Relaxed structures: P4/nmm WO3(001) on Pm-3m K3OI(100)

1 cell of WO3(001) on 1 of K3OI(100), with [010] along [010]; the film is strained by −0.8% and −0.8% in the plane and +1.3% along its normal. The learned potential PET-MAD placed the film on the substrate, for up to three pairs of terminations. DFT then relaxed up to 6 Å on each side of the interface, with the rest of the substrate held and the rest of the film rigid, and the same atoms of each slab alone.

The interface (4 I, 12 K, 40 O and 12 W atoms), relaxed in r2SCAN+rVV10:
68
Lattice="5.2581 0 0 0 5.2581 0 0 0 56" pbc="T T F"
K 2.632 2.629 6.724
I 5.254 0.002 6.814
K 2.624 0.001 9.313
K 0.012 2.636 9.309
O 2.634 2.631 9.251
I 0 0 11.907
K 2.629 2.629 11.907
K 2.629 0 14.536
K 0 2.629 14.536
O 2.629 2.629 14.536
I 0 0 17.165
K 2.629 2.629 17.165
K 2.629 0 19.794
K 0 2.629 19.794
O 2.629 2.629 19.794
I 0 0 22.161
K 2.628 2.628 22.348
K 5.215 2.602 25.096
K 2.559 5.248 25.098
O 5.21 5.234 25.445
O 2.619 2.615 25.563
W 5.133 5.213 27.24
O 3.632 0.983 27.399
O 0.969 1.574 27.392
O 4.236 3.629 27.399
O 1.567 4.255 27.391
W 2.493 2.634 27.502
O 2.622 2.615 29.304
O 0.014 5.245 29.295
W 0.02 5.245 31.038
O 3.872 1.214 31.268
O 1.243 1.385 31.271
O 4.04 3.848 31.272
O 1.411 4.01 31.269
W 2.649 2.614 31.561
O 0.017 5.244 33.206
O 2.645 2.613 33.305
W 0.02 5.245 34.95
O 3.872 1.214 35.239
O 1.243 1.385 35.242
O 4.04 3.848 35.243
O 1.411 4.01 35.24
W 2.649 2.614 35.532
O 0.017 5.244 37.177
O 2.645 2.613 37.277
W 0.02 5.245 38.921
O 3.872 1.214 39.21
O 1.243 1.385 39.214
O 4.04 3.848 39.214
O 1.411 4.01 39.211
W 2.649 2.614 39.503
O 0.017 5.244 41.148
O 2.645 2.613 41.248
W 0.02 5.245 42.892
O 3.872 1.214 43.181
O 1.243 1.385 43.185
O 4.04 3.848 43.185
O 1.411 4.01 43.182
W 2.649 2.614 43.474
O 2.644 2.618 45.219
O 0.016 5.24 45.186
W 0.021 5.246 46.899
O 3.864 1.161 47.331
O 1.191 1.392 47.324
O 4.089 3.841 47.338
O 1.414 4.061 47.333
W 2.652 2.614 47.629
O 2.642 2.614 49.312

The strained slab of P4/nmm WO3(001) alone (36 O and 12 W atoms), relaxed in r2SCAN+rVV10:
48
Lattice="5.2581 0 0 0 5.2581 0 0 0 38.4" pbc="T T F"
O 0.018 5.239 7.167
W 0.02 5.241 8.85
O 3.829 1.21 9.154
O 1.249 1.43 9.15
O 4.048 3.79 9.155
O 1.467 4.009 9.152
W 2.649 2.611 9.59
O 0.022 5.24 11.2
O 2.647 2.611 11.312
W 0.025 5.241 12.938
O 3.876 1.21 13.247
O 1.415 4.006 13.248
O 1.247 1.381 13.25
O 4.045 3.844 13.251
W 2.653 2.61 13.54
O 0.021 5.24 15.185
O 2.649 2.609 15.284
W 0.024 5.241 16.929
O 3.876 1.21 17.218
O 1.247 1.381 17.221
O 4.045 3.844 17.222
O 1.415 4.006 17.219
W 2.653 2.61 17.511
O 0.021 5.24 19.156
O 2.649 2.609 19.256
W 0.024 5.241 20.9
O 3.876 1.21 21.189
O 1.247 1.381 21.192
O 4.045 3.844 21.193
O 1.415 4.006 21.19
W 2.653 2.61 21.482
O 0.021 5.24 23.127
O 2.649 2.609 23.227
W 0.024 5.241 24.871
O 3.876 1.21 25.16
O 1.247 1.381 25.164
O 4.045 3.844 25.164
O 1.415 4.006 25.161
W 2.653 2.61 25.453
O 2.648 2.614 27.198
O 0.02 5.236 27.165
W 0.025 5.242 28.878
O 3.868 1.157 29.31
O 1.195 1.388 29.303
O 4.093 3.837 29.317
O 1.418 4.058 29.312
W 2.656 2.61 29.608
O 2.646 2.61 31.291
